Relaxed structures from a DFT study of interstitial H in amorphous In-Ga-Zn oxide (In:Ga:Zn = 10:1:1)

They can include metastable forms and reference structures, such as a clean host or a free molecule. Learned potentials proposed many of the starting structures, and made any amorphous part.

A periodic cell (Ga6HIn60O105Zn6, charge +1), relaxed in r2SCAN:
178
Lattice="13.3122 0 0 0 13.3122 0 0 0 13.3122" pbc="T T T"
In 12.06 8.774 0.301
In 2.222 2.79 0.421
Zn 7.127 5.975 0.48
O 2.907 0.728 0.596
O 10 8.165 0.705
In 9.993 3.68 0.818
In 7.447 12.528 0.833
O 6.435 4.103 0.897
O 9.073 5.587 0.872
O 5.802 9.261 0.936
Zn 4.779 10.928 0.868
O 1.166 11.706 0.937
In 8.002 8.863 0.969
O 6.218 0.946 1.069
O 10.987 1.75 1.109
O 3.653 4.174 1.075
O 3.328 8.131 1.143
Zn 12.932 1.97 1.22
In 2.687 6.134 1.179
In 12.362 12.185 1.269
Ga 7.298 2.49 1.365
In 1.902 9.731 1.434
O 11.818 4.672 1.555
O 8.256 10.755 1.59
O 12.461 7.387 1.813
O 12 10.261 1.835
In 10.638 6.517 1.996
O 0.151 0.385 2.189
O 7.123 7.297 2.246
O 3.44 11.07 2.172
O 1.249 2.861 2.3
O 8.838 2.913 2.489
In 5.047 7.995 2.478
In 2.213 12.918 2.527
In 5.292 4.35 2.724
O 8.15 13.303 2.743
O 1.471 5.891 2.901
In 9.956 1.142 2.959
O 4.205 6.171 2.998
O 6.352 2.549 3.118
O 5.959 11.78 3.116
O 11.069 12.648 3.08
In 13.132 4.152 3.226
O 1.445 9.078 3.403
In 5.913 0.547 3.524
O 3.808 0.598 3.608
In 0.129 7.515 3.582
In 8.017 11.315 3.578
Ga 7.832 6.51 3.738
O 9.65 6.36 3.784
In 11.344 10.517 3.799
O 11.807 2.43 3.913
In 2.509 2.378 4.142
In 4.338 10.946 4.146
In 12.702 0.401 4.245
O 3.92 3.868 4.21
O 6.897 4.989 4.206
Ga 2.798 5.366 4.179
O 9.422 9.778 4.15
O 4.856 8.943 4.302
O 1.396 0.693 4.51
O 12.465 5.831 4.453
O 2.364 11.553 4.531
In 7.799 2.946 4.669
O 1.294 4.029 4.815
O 12.292 8.896 4.844
O 12.784 11.633 4.942
O 9.354 1.346 4.99
In 0.993 10.098 5.228
O 7.417 7.402 5.317
O 6.567 1.148 5.503
In 10.638 5.628 5.492
O 7.718 11.479 5.592
O 2.666 6.316 5.738
O 9.398 3.965 5.82
In 2.846 13.142 5.821
In 8.755 8.869 5.882
In 11.052 2.453 5.973
In 4.137 7.991 6.007
O 3.229 1.823 6.232
In 0.552 5.407 6.217
O 4.652 11.763 6.151
O 12.251 0.765 6.297
In 6.713 5.67 6.374
In 8.705 13.248 6.409
O 2.57 9.311 6.515
O 6.876 3.564 6.631
O 10.146 7.37 6.646
O 11.929 4.356 6.705
In 5.224 2.275 6.794
O 0.314 7.369 6.845
In 11.95 8.546 6.974
O 10.297 11.861 7.002
In 12.391 12.074 7.048
O 5.013 6.468 7.082
O 0.093 10.159 7.232
In 6.488 10.877 7.219
Zn 2.236 2.856 7.614
Zn 3.382 5.438 7.601
O 5.092 9.271 7.584
O 9.77 1.641 7.662
O 8.133 9.552 7.716
O 2.163 12.408 7.698
In 3.565 10.837 7.792
In 8.639 3.428 7.907
O 1.214 4.456 7.925
O 4.077 3.695 7.994
O 7.984 5.546 8.085
O 7.645 12.532 8.083
In 1.474 8.469 8.199
In 9.588 10.796 8.65
O 5.385 1.433 8.717
In 9.752 6.47 8.658
O 11.168 9.422 8.73
In 12.461 4.513 8.848
O 11.814 6.588 8.843
O 2.806 6.837 8.849
O 12.686 12.865 9.022
O 5.253 11.698 9.068
Ga 6.299 13.262 9.123
In 11.108 1.094 9.208
O 10.238 4.355 9.159
O 2.264 1.892 9.316
O 12.61 2.503 9.433
In 4.523 8.066 9.412
O 2.934 9.675 9.418
In 1.527 13.213 9.493
O 6.39 7.204 9.72
O 7.784 3.202 9.84
In 4.187 2.733 9.979
In 6.851 5.201 9.976
O 10.25 12.474 10.079
O 0.613 8.117 10.168
In 11.803 8.112 10.317
O 9.539 7.675 10.367
O 8.472 10.51 10.486
O 4.955 4.68 10.572
In 7.581 8.627 10.63
O 7.177 0.112 10.741
O 0.31 4.809 10.669
Ga 9.594 3.777 10.84
In 1.801 6.291 10.776
O 10.025 1.912 10.857
In 0.878 2.664 10.874
O 0.995 11.345 10.888
In 12.277 11.9 10.919
O 5.574 9.34 11.042
Ga 8.592 12.271 10.995
In 4.746 11.246 11.091
O 3.631 13.037 11.234
O 3.251 7.716 11.333
O 0.794 0.594 11.351
Zn 7.397 2.013 11.365
O 8.394 5.165 11.402
In 1.843 9.443 11.363
H 10.532 10.058 11.632
O 2.877 3.191 11.745
O 11.498 9.938 11.657
O 5.481 2.302 11.8
O 10.791 4.322 12.235
O 11.762 7.021 12.201
In 9.624 6.628 12.309
In 1.949 12.544 12.497
In 4.851 4.283 12.615
O 7.69 7.725 12.568
O 3.338 10.486 12.555
In 10.244 0.935 12.653
In 12.761 5.066 12.741
In 4.737 8.224 12.691
O 8.952 12.622 12.746
O 11.812 12.836 12.708
In 4.778 0.656 12.84
O 1.43 5.839 12.882
O 5.743 12.016 12.916
O 0.224 2.997 12.977
O 8.458 2.299 13.109
O 0.746 9.086 13.129
O 5.221 6.296 13.303

A periodic cell (Ga6HIn60O105Zn6, charge +1), relaxed in HSE06:
178
Lattice="13.3122 0 0 0 13.3122 0 0 0 13.3122" pbc="T T T"
In 12.062 8.773 0.315
In 2.22 2.818 0.415
Zn 7.123 5.987 0.475
O 2.892 0.766 0.583
O 10.004 8.17 0.729
In 10 3.673 0.813
O 9.088 5.582 0.85
In 7.465 12.539 0.819
O 6.421 4.111 0.889
Zn 4.81 10.907 0.902
O 1.185 11.717 0.914
O 3.636 4.208 1.047
In 8.002 8.853 0.992
O 5.796 9.223 0.961
O 6.228 0.944 1.056
O 10.991 1.741 1.102
Zn 12.933 1.98 1.236
In 2.648 6.136 1.179
O 3.31 8.108 1.18
Ga 7.303 2.497 1.348
In 12.374 12.194 1.276
In 1.916 9.738 1.428
O 11.817 4.669 1.563
O 8.191 10.745 1.61
O 12.439 7.397 1.829
O 11.976 10.284 1.824
In 10.633 6.505 1.985
O 0.176 0.373 2.2
O 3.436 11.077 2.175
O 1.224 2.88 2.292
O 7.13 7.277 2.257
O 8.846 2.905 2.466
In 5.047 7.971 2.489
In 2.218 12.922 2.514
In 5.283 4.34 2.717
O 8.173 13.304 2.704
O 1.471 5.918 2.91
In 9.951 1.149 2.966
O 4.22 6.156 2.997
O 6.361 2.557 3.082
O 5.935 11.822 3.144
O 11.087 12.67 3.079
In 13.123 4.162 3.235
O 1.398 9.113 3.391
In 5.861 0.581 3.506
O 3.763 0.637 3.557
In 0.119 7.528 3.578
In 8.004 11.359 3.581
Ga 7.839 6.461 3.732
O 9.659 6.334 3.775
In 11.349 10.52 3.792
O 11.801 2.422 3.919
In 12.701 0.397 4.247
In 2.477 2.378 4.151
O 3.887 3.857 4.164
O 6.893 4.961 4.222
Ga 2.798 5.372 4.173
O 9.422 9.839 4.189
In 4.331 10.952 4.152
O 4.829 8.946 4.295
O 12.472 5.84 4.461
O 2.369 11.574 4.536
O 1.376 0.708 4.56
In 7.759 2.923 4.693
O 1.284 4.044 4.804
O 12.284 8.895 4.842
O 12.776 11.627 4.938
O 9.319 1.338 5
In 1.001 10.117 5.225
O 7.455 7.363 5.309
O 6.462 1.236 5.45
In 10.641 5.603 5.485
O 7.697 11.6 5.567
O 2.667 6.319 5.732
O 9.392 3.95 5.82
In 2.829 13.147 5.841
In 8.8 8.807 5.855
In 11.037 2.447 5.963
In 4.141 8.01 6.016
O 3.227 1.82 6.237
In 0.554 5.411 6.213
O 4.64 11.759 6.156
O 12.203 0.741 6.283
In 6.737 5.662 6.387
In 8.779 13.227 6.45
O 2.572 9.318 6.521
O 10.179 7.341 6.645
O 6.882 3.568 6.674
O 11.926 4.342 6.689
In 5.209 2.292 6.817
O 0.315 7.358 6.883
O 5.029 6.471 7.029
In 11.972 8.544 6.955
O 10.308 11.842 7.046
In 12.383 12.066 7.042
O 0.091 10.167 7.21
In 6.504 10.903 7.174
Zn 2.234 2.854 7.628
Zn 3.404 5.456 7.59
O 5.108 9.292 7.585
O 8.155 9.589 7.622
O 9.785 1.636 7.675
O 2.187 12.408 7.72
In 3.587 10.84 7.813
In 8.65 3.422 7.919
O 1.193 4.449 7.907
O 4.062 3.701 8.003
O 8.007 5.547 8.095
O 7.604 12.553 8.059
In 1.493 8.464 8.199
O 5.38 1.443 8.732
In 9.774 6.449 8.673
O 11.179 9.377 8.712
In 9.605 10.736 8.655
In 12.471 4.495 8.833
O 2.824 6.846 8.849
O 11.818 6.55 8.881
O 12.684 12.851 9.019
O 5.23 11.705 9.11
Ga 6.279 13.258 9.128
In 11.126 1.093 9.216
O 10.251 4.331 9.152
O 2.274 1.883 9.329
O 12.629 2.496 9.423
In 4.526 8.077 9.433
O 2.929 9.665 9.415
In 1.499 13.225 9.476
O 6.393 7.206 9.71
O 7.82 3.206 9.86
In 4.19 2.745 9.987
In 6.889 5.213 9.985
O 10.263 12.446 10.074
O 0.615 8.13 10.166
In 11.811 8.093 10.315
O 9.537 7.681 10.353
O 8.451 10.501 10.448
O 5.018 4.65 10.576
O 7.192 0.106 10.726
O 0.32 4.81 10.66
In 7.573 8.614 10.651
Ga 9.616 3.762 10.839
In 1.776 6.308 10.777
O 10.07 1.897 10.866
In 0.889 2.679 10.867
O 0.996 11.358 10.922
In 12.274 11.891 10.925
O 5.578 9.32 11.048
Ga 8.601 12.261 10.971
In 4.755 11.224 11.128
O 0.778 0.614 11.321
O 3.23 7.7 11.327
O 3.619 12.982 11.311
Zn 7.372 2.007 11.363
O 8.445 5.185 11.376
In 1.84 9.449 11.37
O 11.508 9.925 11.643
H 10.547 10.04 11.627
O 2.873 3.219 11.733
O 5.454 2.284 11.814
O 10.81 4.29 12.242
O 11.75 7.023 12.205
In 9.628 6.647 12.309
In 1.901 12.614 12.498
In 4.853 4.302 12.61
O 7.733 7.744 12.577
O 3.41 10.341 12.571
In 10.247 0.922 12.657
In 12.755 5.049 12.726
In 4.673 8.254 12.709
O 8.954 12.614 12.724
O 11.819 12.823 12.714
In 4.771 0.646 12.862
O 1.396 5.855 12.884
O 5.745 12.012 12.94
O 0.239 2.996 12.97
O 8.462 2.299 13.095
O 0.742 9.102 13.141
O 5.236 6.32 13.253

A periodic cell (Ga6HIn60O105Zn6, charge -1), relaxed in r2SCAN:
178
Lattice="13.3122 0 0 0 13.3122 0 0 0 13.3122" pbc="T T T"
In 12.109 8.791 0.33
In 2.201 2.854 0.377
O 2.865 0.791 0.626
Zn 7.191 5.974 0.567
In 9.986 3.595 0.732
O 9.099 5.557 0.794
O 10.023 8.15 0.776
Zn 4.833 10.915 0.901
In 7.472 12.584 0.887
O 10.988 1.645 1.012
O 6.433 4.117 0.966
O 3.649 4.225 1.036
In 8.05 8.912 0.976
O 5.851 9.259 0.975
O 1.23 11.685 0.962
O 6.186 0.964 1.163
Zn 12.93 1.913 1.214
In 2.666 6.149 1.156
O 3.404 8.083 1.167
In 12.382 12.102 1.328
Ga 7.311 2.5 1.386
O 11.804 4.594 1.545
In 1.997 9.718 1.465
O 8.242 10.8 1.621
O 12.515 7.287 1.721
In 10.663 6.452 1.948
O 12.134 10.184 1.965
O 0.148 0.338 2.229
O 3.504 11.085 2.212
O 1.248 2.834 2.28
O 7.18 7.316 2.259
O 8.881 2.895 2.477
In 5.099 7.982 2.5
In 2.226 12.913 2.54
O 8.148 0.001 2.809
In 5.351 4.386 2.784
In 9.987 1.117 2.942
O 1.508 5.853 2.884
O 4.244 6.169 3.031
O 11.069 12.596 3.114
O 6.394 2.575 3.183
In 13.119 4.086 3.221
O 5.997 11.783 3.278
O 1.565 9.018 3.421
In 0.183 7.482 3.492
O 3.819 0.594 3.613
In 5.936 0.562 3.571
In 8.056 11.312 3.639
O 9.695 6.323 3.737
Ga 7.902 6.625 3.795
O 11.811 2.377 3.905
In 11.326 10.414 3.876
O 9.389 9.691 4.039
In 2.522 2.347 4.131
O 3.933 3.839 4.189
O 6.947 5.08 4.224
Ga 2.828 5.346 4.164
In 4.335 10.93 4.203
In 12.697 0.319 4.301
O 4.875 8.93 4.323
O 12.498 5.788 4.407
O 1.39 0.682 4.548
O 2.344 11.535 4.554
In 7.842 2.977 4.684
O 1.313 3.992 4.795
O 12.415 8.795 4.763
O 9.352 1.336 4.983
O 12.745 11.548 5.032
In 0.998 10.03 5.252
In 10.664 5.591 5.441
O 7.521 7.512 5.371
O 6.597 1.148 5.563
O 2.71 6.271 5.735
O 7.924 11.379 5.713
O 9.402 3.973 5.798
In 2.83 13.121 5.861
In 11.04 2.412 5.981
In 4.139 7.997 6.027
In 8.891 9.032 5.997
O 3.259 1.81 6.23
In 0.575 5.366 6.186
O 4.656 11.75 6.191
O 12.165 0.669 6.303
In 6.764 5.757 6.365
In 8.613 0.058 6.501
O 2.585 9.304 6.539
O 6.855 3.619 6.614
O 10.133 7.24 6.623
O 11.945 4.329 6.675
In 5.237 2.297 6.836
O 0.393 7.314 6.805
O 10.636 10.003 6.806
In 11.97 8.411 6.883
O 5.038 6.486 7.089
In 12.175 11.866 7.1
O 0.104 10.021 7.314
In 6.505 10.871 7.286
Zn 2.238 2.834 7.606
Zn 3.404 5.449 7.58
O 5.086 9.279 7.621
O 9.71 1.795 7.652
O 2.188 12.393 7.731
O 10.211 12.488 7.703
In 8.613 3.515 7.914
O 1.185 4.416 7.917
O 8.061 9.505 7.91
In 3.566 10.827 7.851
O 4.048 3.709 8.006
O 7.416 12.645 8.029
O 7.974 5.582 8.098
In 1.442 8.463 8.232
In 9.759 6.515 8.638
In 9.674 10.697 8.678
O 5.32 1.484 8.778
In 12.445 4.479 8.801
O 2.8 6.815 8.845
O 11.833 6.811 8.76
O 12.676 12.753 9.015
In 11.025 0.94 9.111
O 10.28 4.466 9.15
O 5.163 11.723 9.159
Ga 6.188 13.29 9.202
O 2.227 1.866 9.294
O 12.529 2.442 9.373
In 4.513 8.052 9.44
O 2.915 9.635 9.453
In 1.397 13.203 9.462
O 6.392 7.223 9.73
O 11.453 10.041 9.652
O 7.766 3.261 9.851
In 4.133 2.769 10.013
In 6.856 5.24 9.998
O 0.656 8.075 10.242
O 9.574 7.798 10.279
In 11.848 8.137 10.4
O 8.378 10.655 10.402
In 7.597 8.728 10.511
O 10.313 12.693 10.479
O 4.962 4.697 10.595
O 0.253 4.819 10.627
O 7.143 0.162 10.776
O 9.995 1.97 10.82
In 0.813 2.677 10.813
Ga 9.64 3.813 10.818
In 1.819 6.249 10.775
In 12.196 11.605 10.861
O 5.593 9.357 11.012
O 1.02 11.329 10.98
Ga 8.567 12.325 11.065
In 4.745 11.244 11.173
O 0.768 0.653 11.323
O 8.481 5.253 11.328
Zn 7.413 2.053 11.39
O 3.3 7.637 11.354
In 1.887 9.416 11.424
O 3.61 13.002 11.387
O 2.803 3.256 11.682
O 5.449 2.325 11.861
O 10.841 4.261 12.214
O 11.731 6.994 12.192
H 11.716 9.848 12.164
In 9.591 6.749 12.287
In 10.461 0.79 12.453
O 7.765 7.894 12.498
In 1.822 12.651 12.519
In 4.91 4.323 12.641
O 3.481 10.288 12.629
In 12.739 5.045 12.74
In 4.789 8.256 12.689
O 11.981 12.655 12.716
O 8.945 12.709 12.814
In 4.765 0.668 12.912
O 1.414 5.783 12.868
O 0.2 2.974 12.967
O 5.773 12.042 12.974
O 8.394 2.352 13.118
O 0.866 8.973 13.212
O 5.374 6.33 13.267

A periodic cell (Ga6HIn60O105Zn6, charge -1), relaxed in HSE06:
178
Lattice="13.3122 0 0 0 13.3122 0 0 0 13.3122" pbc="T T T"
In 12.107 8.796 0.343
In 2.208 2.853 0.369
O 2.875 0.803 0.596
Zn 7.207 5.94 0.609
In 9.994 3.579 0.735
O 9.115 5.549 0.766
O 10.011 8.149 0.8
Zn 4.846 10.867 0.878
O 1.263 11.686 0.915
In 7.483 12.589 0.899
O 11.016 1.633 1.014
O 6.406 4.106 1.003
O 3.599 4.283 0.972
In 8.039 8.898 0.991
O 5.832 9.202 0.969
In 2.58 6.155 1.114
O 6.189 0.955 1.183
O 3.394 8.041 1.156
Zn 12.952 1.904 1.254
In 12.433 12.126 1.343
Ga 7.315 2.493 1.398
O 11.801 4.595 1.547
In 2.003 9.704 1.452
O 12.489 7.31 1.741
O 8.139 10.776 1.657
In 10.658 6.441 1.934
O 12.129 10.215 1.948
O 3.518 11.054 2.197
O 0.245 0.309 2.299
O 1.215 2.847 2.267
O 7.177 7.298 2.272
O 8.894 2.874 2.465
In 5.082 7.963 2.5
In 2.283 12.88 2.456
In 5.37 4.387 2.828
O 8.182 13.297 2.794
O 1.509 5.903 2.876
In 9.996 1.113 2.954
O 4.278 6.159 3.05
O 11.123 12.627 3.101
O 6.409 2.574 3.193
In 13.091 4.089 3.228
O 5.965 11.84 3.345
O 1.526 9.05 3.404
In 0.166 7.498 3.498
O 3.739 0.624 3.57
In 5.872 0.596 3.591
O 9.692 6.291 3.717
In 8.029 11.342 3.656
Ga 7.905 6.605 3.803
O 11.805 2.366 3.91
In 11.341 10.418 3.854
In 2.468 2.344 4.144
O 3.879 3.82 4.112
Ga 2.825 5.356 4.136
O 9.404 9.757 4.074
In 4.304 10.936 4.211
In 12.715 0.302 4.335
O 6.953 5.068 4.26
O 4.837 8.939 4.304
O 12.489 5.792 4.404
O 2.318 11.597 4.517
In 7.821 2.95 4.727
O 1.306 0.819 4.818
O 1.303 4.034 4.759
O 12.412 8.805 4.765
O 9.32 1.324 4.994
O 12.727 11.533 5.048
In 0.996 10.053 5.246
In 10.657 5.574 5.427
O 7.549 7.506 5.37
O 6.556 1.196 5.549
O 2.739 6.263 5.721
O 7.918 11.421 5.711
O 9.403 3.958 5.799
In 2.808 13.139 5.883
In 11.016 2.395 5.966
In 4.135 8.01 6.019
In 8.919 9.023 5.994
O 3.333 1.807 6.234
In 0.579 5.369 6.173
O 4.62 11.746 6.188
O 12.036 0.608 6.292
In 6.796 5.771 6.39
In 8.641 0.041 6.526
O 2.586 9.322 6.518
O 10.139 7.221 6.593
O 6.871 3.634 6.658
O 11.94 4.308 6.656
O 0.419 7.309 6.779
In 5.262 2.304 6.882
In 11.983 8.386 6.888
O 10.648 9.977 6.854
O 5.062 6.511 7.057
In 12.121 11.825 7.103
O 0.103 10.008 7.307
In 6.501 10.888 7.261
Zn 2.272 2.822 7.594
Zn 3.442 5.465 7.559
O 5.085 9.296 7.615
O 9.711 1.799 7.669
O 2.208 12.391 7.746
O 10.17 12.454 7.76
In 8.637 3.528 7.927
O 1.162 4.376 7.872
O 8.054 9.53 7.864
In 3.572 10.827 7.863
O 4.051 3.722 8.024
O 7.343 12.686 7.978
O 8.013 5.591 8.113
In 1.443 8.465 8.212
In 9.794 6.53 8.635
O 11.821 6.965 8.714
In 9.67 10.644 8.701
O 5.332 1.507 8.822
In 12.474 4.359 8.758
O 2.799 6.815 8.834
O 12.658 12.731 8.993
In 11.007 0.916 9.12
O 10.341 4.488 9.15
O 5.154 11.725 9.185
Ga 6.174 13.29 9.218
O 2.228 1.863 9.287
O 12.554 2.368 9.372
In 4.505 8.055 9.437
O 2.91 9.612 9.435
In 1.352 13.235 9.404
O 6.384 7.229 9.723
O 11.434 10.076 9.718
O 7.824 3.289 9.87
In 4.135 2.785 10.024
In 6.896 5.264 10.02
O 0.654 8.083 10.23
O 9.554 7.825 10.251
In 11.845 8.171 10.413
O 8.35 10.669 10.385
In 7.584 8.732 10.514
O 10.331 12.71 10.527
O 5.028 4.664 10.609
O 0.248 4.795 10.577
In 1.776 6.266 10.741
O 7.17 0.167 10.763
O 10.026 1.97 10.832
In 0.831 2.656 10.82
Ga 9.671 3.817 10.812
In 12.216 11.632 10.873
O 5.581 9.339 11.015
O 1.016 11.304 10.986
Ga 8.58 12.324 11.074
In 4.765 11.23 11.191
O 0.778 0.625 11.287
O 8.541 5.285 11.301
O 3.285 7.616 11.347
Zn 7.415 2.06 11.39
In 1.886 9.403 11.421
O 3.648 12.98 11.421
O 2.796 3.241 11.662
O 5.449 2.322 11.892
O 10.86 4.205 12.227
O 11.704 6.983 12.171
H 11.708 9.808 12.174
In 9.582 6.794 12.283
In 10.474 0.78 12.461
O 7.804 7.957 12.483
In 1.844 12.64 12.47
In 4.928 4.328 12.649
O 3.492 10.254 12.616
In 12.721 5.014 12.698
In 4.778 8.218 12.677
O 11.993 12.651 12.739
O 1.349 5.808 12.821
O 8.945 12.712 12.824
In 4.784 0.661 12.923
O 0.223 2.954 12.956
O 5.786 12.036 12.99
O 8.386 2.367 13.126
O 5.452 6.32 13.195
O 0.869 8.969 13.216

A periodic cell (Ga6In60O105Zn6), relaxed in r2SCAN:
177
Lattice="13.3122 0 0 0 13.3122 0 0 0 13.3122" pbc="T T T"
In 2.207 2.826 0.356
In 12.108 8.68 0.419
O 2.881 0.773 0.599
Zn 7.19 5.984 0.564
In 9.984 3.597 0.707
O 9.093 5.565 0.794
O 10.048 8.152 0.769
In 8.04 8.908 0.942
O 5.826 9.252 0.924
Zn 4.809 10.909 0.878
O 1.228 11.704 0.94
In 7.456 12.549 0.916
O 10.99 1.643 0.992
O 6.44 4.123 0.961
O 3.642 4.209 1.007
O 3.339 8.093 1.11
O 6.204 0.958 1.155
Zn 12.927 1.927 1.218
In 2.669 6.125 1.156
In 12.402 12.118 1.323
Ga 7.316 2.5 1.377
In 1.96 9.731 1.395
O 11.799 4.565 1.528
O 8.243 10.768 1.646
O 12.525 7.203 1.774
O 12.084 10.184 1.894
In 10.646 6.41 1.969
O 0.162 0.349 2.22
O 7.177 7.341 2.249
O 3.488 11.069 2.187
O 1.254 2.837 2.261
In 5.072 7.983 2.444
O 8.888 2.885 2.46
In 2.235 12.907 2.528
In 5.367 4.394 2.782
O 8.151 13.286 2.827
In 9.983 1.106 2.933
O 1.506 5.841 2.887
O 4.226 6.168 2.979
O 11.087 12.591 3.088
O 6.4 2.574 3.176
In 13.122 4.076 3.214
O 5.995 11.775 3.262
O 1.507 9.044 3.355
In 0.2 7.455 3.538
O 3.825 0.59 3.6
In 5.942 0.557 3.571
O 9.671 6.332 3.744
In 8.039 11.286 3.666
Ga 7.883 6.672 3.805
In 11.321 10.419 3.825
O 11.809 2.368 3.888
In 2.532 2.343 4.116
O 9.407 9.706 4.101
O 3.941 3.839 4.171
O 6.936 5.111 4.219
Ga 2.831 5.335 4.156
In 4.328 10.919 4.18
In 12.704 0.321 4.289
O 4.858 8.916 4.274
O 12.483 5.763 4.404
O 1.394 0.684 4.538
O 2.337 11.538 4.522
In 7.835 2.966 4.682
O 12.392 8.804 4.739
O 1.318 3.98 4.787
O 9.35 1.317 4.977
O 12.728 11.537 5.014
In 0.993 10.04 5.223
In 10.646 5.573 5.431
O 7.511 7.547 5.39
O 6.598 1.141 5.56
O 2.738 6.261 5.723
O 7.921 11.338 5.748
O 9.391 3.957 5.789
In 2.848 13.122 5.833
In 11.029 2.4 5.963
In 4.159 7.993 5.994
In 8.885 9.063 6.063
O 3.26 1.813 6.217
In 0.564 5.328 6.182
O 4.652 11.753 6.162
O 12.144 0.652 6.282
In 6.759 5.763 6.354
In 8.615 0.045 6.509
O 2.588 9.298 6.485
O 6.842 3.621 6.598
O 10.121 7.233 6.597
O 11.931 4.308 6.666
O 0.414 7.303 6.714
In 5.233 2.294 6.831
In 11.978 8.373 6.834
O 10.646 9.955 6.972
O 5.047 6.506 7.104
In 12.159 11.861 7.073
O 0.093 9.997 7.309
In 6.512 10.873 7.332
Zn 3.42 5.444 7.548
O 9.696 1.789 7.641
Zn 2.236 2.829 7.596
O 5.092 9.279 7.59
O 2.185 12.383 7.69
O 10.208 12.466 7.72
In 3.565 10.821 7.807
In 8.598 3.51 7.899
O 1.167 4.4 7.921
O 4.04 3.708 8.001
O 8.067 9.512 8.001
O 7.415 12.665 8.041
O 7.962 5.575 8.087
In 1.458 8.434 8.169
In 9.751 6.506 8.599
O 11.844 6.787 8.691
O 5.302 1.493 8.777
In 12.435 4.459 8.792
O 2.8 6.795 8.82
In 9.714 10.7 8.792
O 12.687 12.779 8.963
In 11.003 0.96 9.098
O 10.27 4.47 9.139
O 5.164 11.719 9.135
Ga 6.173 13.304 9.199
O 2.216 1.858 9.286
O 12.526 2.43 9.359
In 4.515 8.041 9.395
O 2.918 9.613 9.392
In 1.432 13.2 9.425
O 6.383 7.215 9.73
O 7.763 3.254 9.838
In 4.116 2.777 10.011
In 6.836 5.231 9.98
O 11.408 10.066 10.021
O 9.594 7.767 10.25
O 0.669 8.05 10.18
In 11.88 8.079 10.326
In 7.602 8.722 10.474
O 8.369 10.66 10.461
O 10.285 12.735 10.469
O 4.94 4.708 10.597
O 0.232 4.819 10.626
In 1.825 6.223 10.742
O 7.113 0.176 10.784
O 10.04 2.017 10.842
In 0.791 2.646 10.805
Ga 9.621 3.835 10.809
In 12.282 11.775 10.824
O 1.069 11.346 10.906
O 5.581 9.352 10.991
Ga 8.538 12.344 11.079
In 4.753 11.244 11.154
O 0.719 0.598 11.306
O 8.438 5.243 11.334
O 3.274 7.647 11.325
In 1.881 9.416 11.336
O 3.641 13.022 11.348
Zn 7.397 2.069 11.384
O 2.761 3.248 11.655
O 5.439 2.342 11.859
O 10.814 4.407 12.2
O 11.749 7.113 12.196
In 9.606 6.718 12.264
In 10.426 0.783 12.457
O 7.793 7.886 12.472
In 1.876 12.627 12.486
In 4.927 4.333 12.642
In 4.768 8.246 12.649
O 3.416 10.321 12.592
In 12.76 5.035 12.74
O 11.895 12.57 12.72
O 8.911 12.718 12.827
In 4.792 0.665 12.897
O 1.392 5.841 12.859
O 0.193 2.964 12.95
O 5.768 12.028 12.967
O 8.399 2.368 13.099
O 0.698 9.151 13.091
O 5.362 6.343 13.283
